Relaxed crystal structures

Cs2GeO3 (Cmcm), relaxed in r2SCAN:
{"group": "Cmcm", "cell": {"a": 13.159, "b": 6.903, "c": 5.902}, "sites": [["Cs", "8g", 0.1561, 0.2966, 0.25], ["Ge", "4c", 0, 0.845, 0.25], ["O", "4a", 0, 0, 0], ["O", "8g", 0.1139, 0.7223, 0.25]]}

NaLuGeO4 (Pnma), relaxed in r2SCAN:
{"group": "Pnma", "cell": {"a": 11.248, "b": 6.337, "c": 5.233}, "sites": [["Na", "4a", 0, 0, 0], ["Lu", "4c", 0.2767, 0.25, 0.0043], ["Ge", "4c", 0.0978, 0.25, 0.447], ["O", "4c", 0.111, 0.25, 0.7755], ["O", "4c", 0.453, 0.25, 0.1722], ["O", "8d", 0.1753, 0.0401, 0.2908]]}

Rb2HfGe3O9 (P63/m), relaxed in r2SCAN:
{"group": "P6_3/m", "cell": {"a": 7.192, "c": 10.641}, "sites": [["Hf", "2b", 0, 0, 0], ["Rb", "4f", "1/3", "2/3", 0.0569], ["Ge", "6h", 0.3753, 0.2482, 0.25], ["O", "6h", 0.4806, 0.0725, 0.25], ["O", "12i", 0.2451, 0.2284, 0.1108]]}

CsLuGeO4 (Pna21), relaxed in r2SCAN:
{"group": "Pna2_1", "cell": {"a": 9.45, "b": 10.272, "c": 5.969}, "sites": [["Cs", "4a", 0.5061, 0.2008, 0.75], ["Lu", "4a", 0.3125, 0.4263, 0.2856], ["Ge", "4a", 0.2115, 0.0851, 0.2835], ["O", "4a", 0.0284, 0.0674, 0.2644], ["O", "4a", 0.2528, 0.2413, 0.3796], ["O", "4a", 0.279, 0.9738, 0.4798], ["O", "4a", 0.2825, 0.0525, 1.018]]}

Rb3LuGe3O9 (P63/mmc), relaxed in r2SCAN:
{"group": "P6_3/mmc", "cell": {"a": 7.953, "c": 11.066}, "sites": [["Rb", "6g", 0.5, 0, 0], ["Lu", "2a", 0, 0, 0], ["Ge", "6h", 0.1933, 0.3866, 0.25], ["O", "6h", 0.4533, 0.9066, 0.25], ["O", "12k", 0.134, 0.268, 0.1133]]}

Rb3LuGe3O9 (C2221), relaxed in r2SCAN:
{"group": "C222_1", "cell": {"a": 7.903, "b": 13.787, "c": 10.992}, "sites": [["Rb", "4a", 0.0121, 0, 0], ["Rb", "8c", 0.1739, 0.2313, 0.468], ["Lu", "4a", 0.5031, 0, 0], ["Ge", "4b", 0, 0.6924, 0.25], ["Ge", "8c", 0.2106, 0.0991, 0.7473], ["O", "4b", 0, 0.9515, 0.25], ["O", "8c", 0.0135, 0.3661, 0.8875], ["O", "8c", 0.1816, 0.2285, 0.7389], ["O", "8c", 0.1973, 0.4275, 0.3855], ["O", "8c", 0.2049, 0.4335, 0.1098]]}

Cs3LuGe3O9 (Cmcm), relaxed in r2SCAN:
{"group": "Cmcm", "cell": {"a": 7.78, "b": 14.279, "c": 11.043}, "sites": [["Cs", "4a", 0, 0, 0], ["Cs", "8f", 0, 0.2415, 0.0701], ["Lu", "4b", 0, 0.5, 0], ["Ge", "4c", 0, 0.6871, 0.25], ["Ge", "8g", 0.2132, 0.8912, 0.25], ["O", "4c", 0, 0.9391, 0.25], ["O", "8f", 0, 0.3755, 0.6175], ["O", "8g", 0.1845, 0.7653, 0.25], ["O", "16h", 0.193, 0.4209, 0.1138]]}

Rb3LuGe3O9 (Cmcm), relaxed in r2SCAN:
{"group": "Cmcm", "cell": {"a": 7.654, "b": 14.005, "c": 10.98}, "sites": [["Rb", "4a", 0, 0, 0], ["Rb", "8f", 0, 0.2467, 0.0712], ["Lu", "4b", 0, 0.5, 0], ["Ge", "4c", 0, 0.6882, 0.25], ["Ge", "8g", 0.2127, 0.8938, 0.25], ["O", "4c", 0, 0.9467, 0.25], ["O", "8f", 0, 0.3729, 0.6154], ["O", "8g", 0.1895, 0.7657, 0.25], ["O", "16h", 0.1971, 0.4217, 0.111]]}

Rb3LuGe3O9 (Pnma), relaxed in r2SCAN:
{"group": "Pnma", "cell": {"a": 10.918, "b": 7.64, "c": 13.808}, "sites": [["Rb", "4c", 0.021, 0.25, 0.2327], ["Rb", "4c", 0.0544, 0.25, 0.9869], ["Rb", "4c", 0.4155, 0.25, 0.0255], ["Lu", "4c", 0.4972, 0.25, 0.7684], ["Ge", "4c", 0.2568, 0.25, 0.562], ["Ge", "8d", 0.2414, 0.5373, 0.8565], ["O", "4c", 0.1071, 0.25, 0.5973], ["O", "4c", 0.259, 0.25, 0.3021], ["O", "4c", 0.3705, 0.25, 0.647], ["O", "8d", 0.1105, 0.0588, 0.8123], ["O", "8d", 0.1123, 0.5443, 0.3451], ["O", "8d", 0.2106, 0.5637, 0.9844]]}

Rb3LuGe3O9 (P212121), relaxed in r2SCAN:
{"group": "P2_12_12_1", "cell": {"a": 10.877, "b": 7.765, "c": 13.803}, "sites": [["Rb", "4a", 0.0226, 0.2574, 0.4804], ["Rb", "4a", 0.0626, 0.2488, 0.2351], ["Rb", "4a", 0.4392, 0.3832, 0.2841], ["Lu", "4a", 0.4949, 0.2494, 0.0189], ["Ge", "4a", 0.2581, 0.2486, 0.8096], ["Ge", "4a", 0.2379, 0.5414, 0.1026], ["Ge", "4a", 0.241, 0.9627, 0.1041], ["O", "4a", 0.1069, 0.2602, 0.8449], ["O", "4a", 0.2614, 0.2478, 0.55], ["O", "4a", 0.3721, 0.2499, 0.8944], ["O", "4a", 0.1116, 0.0631, 0.0606], ["O", "4a", 0.1074, 0.4457, 0.0582], ["O", "4a", 0.1163, 0.5426, 0.5895], ["O", "4a", 0.1124, 0.9589, 0.5898], ["O", "4a", 0.2093, 0.5681, 0.231], ["O", "4a", 0.2115, 0.9334, 0.2317]]}

Rb3LuGe3O9 (C2), relaxed in r2SCAN:
{"group": "C2", "cell": {"a": 8.276, "b": 11.27, "c": 8.074, "beta": 129.99}, "sites": [["Lu", "2a", 0, 0, 0], ["Rb", "2b", 0, -0.0996, 0.5], ["Rb", "4c", 0.8704, 0.6447, 0.7098], ["Ge", "2b", 0, 0.4204, 0.5], ["Ge", "4c", 0.6353, 0.7832, 0.9217], ["O", "2a", 0, 0.3512, 0], ["O", "4c", 0.5398, 0.8184, 0.3598], ["O", "4c", 0.725, 0.0053, 0.6525], ["O", "4c", 0.1606, 0.1309, 0.9421], ["O", "4c", 0.1226, 0.8524, 0.9253]]}

Rb3LuGe3O9 (P1), relaxed in r2SCAN:
{"group": "P1", "cell": {"a": 6.893, "b": 6.913, "c": 7.603, "alpha": 111.91, "beta": 110.92, "gamma": 107.6}, "sites": [["Lu", "1a", 0, 0, 0], ["Rb", "1a", 0.071, 0.9905, 0.5236], ["Rb", "1a", 0.1684, 0.5704, 0.6734], ["Rb", "1a", 0.4605, 0.6718, 0.2397], ["Ge", "1a", 0.5617, 0.3989, 0.5352], ["Ge", "1a", 0.8551, 0.4456, 0.979], ["Ge", "1a", 0.6013, 0.1484, 0.129], ["O", "1a", 0.7919, 0.4359, 0.1864], ["O", "1a", 0.6579, 0.2103, 0.3985], ["O", "1a", 0.5698, 0.3447, 0.749], ["O", "1a", 0.7665, 0.6938, 0.6439], ["O", "1a", 0.2653, 0.3049, 0.3589], ["O", "1a", -0.029, 0.2615, 0.9028], ["O", "1a", 0.6928, 0.9424, 0.0474], ["O", "1a", 0.3064, 1.0534, 0.9493], ["O", "1a", 0.0533, 0.7451, 0.0975]]}

Rb3LuGe3O9 (Pna21), relaxed in r2SCAN:
{"group": "Pna2_1", "cell": {"a": 13.351, "b": 7.026, "c": 12.59}, "sites": [["Lu", "4a", 0.9829, 0.1423, 0], ["Rb", "4a", 0.1993, 0.5638, -0.0588], ["Rb", "4a", 0.5098, 0.9077, 0.2182], ["Rb", "4a", 0.3316, 0.4932, 0.2525], ["Ge", "4a", 0.9222, 0.6437, 0.9689], ["Ge", "4a", 0.2475, 0.1128, 0.061], ["Ge", "4a", 0.0967, 0.1142, 0.2579], ["O", "4a", 0.9979, 0.4464, 0.9547], ["O", "4a", 0.9811, 0.8333, 0.0284], ["O", "4a", 0.1472, 0.1246, 0.9746], ["O", "4a", 0.8236, 0.1891, 0.049], ["O", "4a", 0.942, 0.0785, 0.8319], ["O", "4a", 1.0078, 0.1984, 0.1711], ["O", "4a", 0.8143, 0.606, 0.049], ["O", "4a", 0.2161, 0.0801, 0.1986], ["O", "4a", 0.8665, 0.6917, 0.8426]]}
